Crystal record: CsCuVN2 (P-4m2)

CsCuVN2 was modelled from KCuVN2 (P-4m2; itself a randomly generated crystal) by replacing K by Cs.

Method
PBEsol: plane-wave DFT (Quantum ESPRESSO), gave the structure
SevenNet-0: machine-learned potential, relaxed for itself
LAK: meta-GGA DFT (VASP), relaxed for itself
LDA: plane-wave DFT (VASP), at the PBEsol geometry

Computing times, on virtual CPUs of a shared server
Method | k-points | One run
PBEsol (Quantum ESPRESSO) | 10×10×6 | 2.7 min on 4 CPUs
LDA (VASP) | 10×10×6 | not given
LAK (VASP) | 10×10×6 | not given
SevenNet-0 | n/a | under 1 s on 1 CPU
One run is the wall time to compute the 5-atom cell from scratch, at fixed geometry with those k-points, plus any analysis of its bands, orbitals and charges, which differs between methods.

A machine-learned potential finds that this structure, once disturbed, distorts and gains at least 23 meV per atom. The density of states is a broadened average over interpolated bands, and can be 20% or more from the value at the Fermi level itself. The spins were started parallel, and another order may lie lower.

Structure
The crystal is tetragonal (P-4m2). Its primitive cell in extended XYZ format, in Å:
5
Lattice="3.506 0 0 0 3.506 0 0 0 6.7308" pbc="T T T"
N 0 1.753 4.256
N 1.753 0 2.474
Cs 0 0 0
V 1.753 1.753 3.365
Cu 0 0 3.365

Properties
Property | Method and value
Formation energy (eV/atom) | PBEsol gives −0.335, SevenNet-0 gives −0.202
Spin moment per atom (μB) | PBEsol gives 0.06, LAK gives 0.20, LDA gives 0.00
Volume per atom (Å³) | PBEsol gives 16.55, SevenNet-0 gives 17.02
Density of states at E_F (states/eV per atom) | PBEsol gives 0.48, LAK gives 0.19, LDA gives 0.47

It has no band gap in PBEsol, and the states at the Fermi level are mainly V d.

Stability
At 0 K, SevenNet-0 finds it unstable, with imaginary vibration at the zone centre (down to 110i cm⁻¹).